Relaxed surfaces of Hf2AlLiN4 (Pc)

Miller indices refer to the conventional cell with roughly a = 5.0 Å, b = 6.4 Å, c = 5.6 Å, beta = 90.0°. A slab's termination, or an adsorbate's site, needn't be the most stable one. Unless it was free, the lattice is the bulk crystal's, which may come from another functional.

A (121) slab (10 Al, 20 Hf, 10 Li and 40 N atoms), relaxed in r2SCAN with the first 32 atoms held:
80
Lattice="7.7073 0 0 -0.5264 9.939 0 0 0 27.2778" pbc="T T F"
N 6.526 6.801 11.447
N 4.468 9.269 11.428
N 2.794 1.704 11.523
N 0.736 4.204 11.541
Hf 4.831 1.311 11.832
Hf 0.818 6.397 11.837
Hf 6.467 8.82 11.764
N 5.321 3.523 11.92
Hf 2.773 3.836 11.88
N 3.02 6.068 11.881
N 7.38 1.222 12.135
N 0.961 8.724 12.082
Li 5.163 5.766 12.341
Li 3.105 8.222 12.306
Al 1.543 0.683 12.419
Al 7.192 3.156 12.406
N 2.936 3.919 13.9
N 0.877 6.388 13.881
N 4.853 1.323 13.994
N 6.385 8.762 13.976
Hf 2.877 5.939 14.217
Hf 6.89 0.954 14.332
N 7.137 3.186 14.333
Hf 4.935 3.516 14.289
Hf 0.715 8.369 14.285
N 1.731 0.642 14.372
N 5.078 5.843 14.535
N 3.263 8.279 14.588
Li 1.573 2.885 14.793
Li 7.221 5.34 14.759
Al 3.602 0.275 14.859
Al 5.134 7.741 14.872
Al 0.924 0.198 8.772
N 0.883 2.054 8.95
N 2.23 9.762 8.936
N 6.437 4.644 9.19
N 4.373 7.177 9.225
Hf 2.938 1.879 9.423
Hf 0.664 4.201 9.438
Hf 6.381 6.717 9.437
N 6.686 9.077 9.372
Hf 4.332 9.233 9.395
N 1.181 6.261 9.582
N 5.041 1.681 9.687
N 3.266 4.073 9.702
Al 3.09 6.015 9.904
Li 1.464 8.224 9.867
Li 6.985 1.454 9.972
Al 5.148 3.614 9.962
N 5.009 3.471 16.337
N 7.043 1.041 16.353
N 2.772 5.883 16.397
N 0.73 8.388 16.421
Hf 6.979 3.052 16.74
N 3.534 0.283 16.785
Hf 1.302 0.623 16.802
Hf 4.816 5.444 16.838
N 5.296 7.737 16.827
Hf 2.752 7.958 16.793
N 1.548 2.972 16.988
N 7.316 5.387 16.984
Li 3.638 2.44 17.127
Li 5.165 9.905 17.154
Al 1.514 4.908 17.284
Al 7.206 7.336 17.257
N 1.421 0.691 18.821
N 4.986 5.661 18.844
N 2.962 8.05 18.809
Hf 3.46 0.196 18.925
N 6.934 3.041 18.918
Hf 5.055 7.73 18.982
Hf 1.672 2.815 19.077
Hf 7.015 5.213 19.129
N 7.174 7.415 19.138
N 1.402 4.895 19.153
N 5.628 0.062 19.279
Al 5.544 1.934 19.325
N 3.728 2.292 19.276
Li 1.565 6.89 19.52
Li 7.151 9.519 19.47

A (010) slab (4 Al, 8 Hf, 4 Li and 16 N atoms), relaxed in r2SCAN:
32
Lattice="5.2164 0 0 -0.0886 5.591 0 0 0 26.37" pbc="T T F"
Li 2.579 2.124 7.161
N 0.831 2.971 7.405
N 3.89 0.764 7.799
Hf 5.102 4.702 7.753
Hf 0.046 1.946 8.927
N 1.16 0.061 9.119
Al 3.002 0.048 9.263
N 3.884 3.874 9.295
N 3.843 1.074 10.697
N 1.165 2.845 10.74
Al 3.006 2.823 10.775
Hf 0.126 4.672 10.867
N 3.954 3.67 12.213
Li 2.97 0.011 12.436
N 1.036 0.055 12.419
Hf 0.082 1.897 12.352
Li 2.926 2.807 13.934
N 0.991 2.85 13.951
Hf 0.038 4.692 14.018
N 3.998 0.874 14.157
Hf 0.171 1.876 15.503
N 1.209 0.049 15.63
Al 3.05 0.027 15.595
N 3.799 3.869 15.673
N 3.929 1.078 17.075
Al 2.958 2.843 17.107
N 1.116 2.857 17.251
Hf 0.002 4.741 17.443
Hf 5.146 1.906 18.617
N 3.846 3.559 18.571
N 0.875 0.176 18.965
Li 2.535 4.92 19.209

A (121) slab (10 Al, 20 Hf, 10 Li and 40 N atoms), relaxed in r2SCAN with the first 20 atoms held:
80
Lattice="7.7073 0 0 -0.5264 9.939 0 0 0 25.8029" pbc="T T F"
Al 1.543 0.683 10.944
Al 7.192 3.156 10.931
N 2.936 3.919 12.425
N 0.877 6.388 12.406
N 4.853 1.323 12.519
N 6.385 8.762 12.501
Hf 2.877 5.939 12.742
Hf 4.935 3.516 12.815
Hf 0.715 8.369 12.81
N 1.731 0.642 12.898
Hf 6.89 0.954 12.858
N 7.137 3.186 12.859
N 5.078 5.843 13.06
N 3.263 8.279 13.113
Li 1.573 2.885 13.319
Li 7.221 5.34 13.284
Al 3.602 0.275 13.384
Al 5.134 7.741 13.397
N 7.052 1.038 14.878
N 4.994 3.506 14.859
N 1.023 2.382 7.323
N 2.499 9.768 7.384
Li 7.226 1.172 7.597
Li 1.07 8.514 7.642
N 6.439 4.664 7.71
N 4.359 7.129 7.734
Hf 2.831 1.731 7.88
Hf 0.673 4.24 7.943
Hf 6.331 6.747 7.927
Hf 4.36 9.185 7.89
N 6.581 8.932 7.999
N 5.094 1.754 8.218
N 1.226 6.361 8.159
N 3.332 4.165 8.336
Al 5.147 3.622 8.403
Al 3.084 6.056 8.405
N 6.542 6.85 9.941
N 4.495 9.295 9.951
N 2.792 1.705 10.073
N 0.739 4.197 10.091
Hf 6.535 8.901 10.079
Hf 4.865 1.343 10.246
Hf 0.836 6.447 10.261
Hf 2.788 3.865 10.353
N 5.346 3.559 10.607
N 3.05 6.091 10.556
Li 5.16 5.775 10.732
Li 3.112 8.218 10.707
N 0.997 8.744 10.749
N 7.417 1.251 10.804
Hf 7.011 3.07 15
N 2.853 5.89 15.066
N 0.78 8.402 15.059
Hf 1.302 0.585 15.18
Hf 4.883 5.483 15.173
N 3.567 0.322 15.346
Hf 2.779 7.97 15.266
N 5.339 7.741 15.437
Li 3.582 2.455 15.525
N 1.477 2.966 15.525
N 7.374 5.395 15.618
Li 5.16 9.932 15.609
Al 1.556 4.869 15.796
Al 7.236 7.348 15.808
Hf 3.476 0.237 17.402
N 1.459 0.656 17.359
N 3.008 8.123 17.381
Hf 5.054 7.826 17.524
Hf 1.329 2.658 17.57
N 4.949 5.565 17.572
N 7.003 3.078 17.657
N 1.785 4.822 17.725
Hf 6.996 5.247 17.699
N 7.17 7.359 17.72
N 5.653 0.089 17.81
Al 5.621 1.943 17.87
N 3.816 2.529 17.862
Al 3.6 4.389 17.887
Li -0.491 9.498 18.015
Li 1.601 6.976 18.06

A (100) slab (4 Al, 8 Hf, 4 Li and 16 N atoms), relaxed in r2SCAN with the first 10 atoms held:
32
Lattice="5.5917 0 0 0 6.4426 0 0 0 25.3102" pbc="T T F"
N 2.785 0.817 10.869
N 5.581 5.626 10.869
Li 5.508 2.439 12.594
Li 2.712 4.004 12.594
Al 2.783 0.797 12.716
Al 5.579 5.646 12.716
N 1.004 0.664 13.544
N 3.8 5.779 13.544
N 3.573 2.284 13.656
N 0.777 4.159 13.656
Al 3.074 0.768 7.688
Al 0.278 5.674 7.688
N 1.337 0.61 8.192
N 4.133 5.832 8.192
N 3.733 2.249 8.471
N 0.937 4.193 8.471
Hf 1.844 2.538 9.563
Hf 4.64 3.905 9.563
Hf 4.615 0.839 9.983
Hf 1.82 5.604 9.983
N 0.035 2.443 10.595
N 2.83 3.999 10.595
Hf 1.827 2.472 15.014
Hf 4.623 3.971 15.014
Hf 4.499 0.831 15.084
Hf 1.703 5.611 15.084
N 5.56 2.375 15.94
N 2.764 4.068 15.94
N 2.66 0.766 16.087
N 5.455 5.677 16.087
Li 0.842 0.907 17.085
Li 3.638 5.535 17.085

A (10-1) slab (6 Al, 12 Hf, 6 Li and 24 N atoms), relaxed in r2SCAN with the first 16 atoms held:
48
Lattice="6.4426 0 0 0 7.5864 0 0 0 25.2879" pbc="T T F"
N 0.664 0.691 11.344
Al 5.646 1.999 11.442
Li 2.439 2.134 11.403
N 4.159 0.779 11.582
Hf 2.464 6.767 11.837
N 4.014 5.434 11.87
Hf 5.606 6.688 11.946
N 0.817 5.298 12.021
N 5.779 2.722 13.267
Li 4.004 4.165 13.325
Al 0.797 4.029 13.364
N 2.284 2.809 13.504
Hf 3.979 1.21 13.759
N 2.428 7.464 13.793
Hf 0.836 1.132 13.868
N 5.626 7.328 13.944
Li 2.42 5.627 7.634
N 0.714 4.317 7.716
N 4.15 4.454 7.757
Al 5.693 5.42 7.79
N 3.991 1.457 7.898
Hf 2.397 2.643 8.005
Hf 5.615 2.567 8.099
N 0.818 1.316 8.232
Li 3.983 0.123 9.322
Al 0.811 0.001 9.487
N 5.775 6.289 9.472
N 2.283 6.339 9.685
N 2.446 3.352 9.926
Hf 3.979 4.706 9.917
Hf 0.857 4.625 9.99
N 5.601 3.259 10.111
Li 2.461 6.118 15.133
Al 5.614 6.052 15.235
N 0.664 4.747 15.268
N 4.119 4.847 15.442
Hf 2.478 3.177 15.718
N 4.013 1.871 15.76
N 0.828 1.761 15.903
Hf 5.604 3.11 15.907
Al 0.852 0.283 16.935
N 5.763 6.808 17.012
Li 3.958 0.512 17.099
N 2.296 6.825 17.347
Hf 0.832 5.147 17.46
Hf 3.985 5.292 17.465
N 2.45 3.969 17.624
N 5.599 3.98 17.742
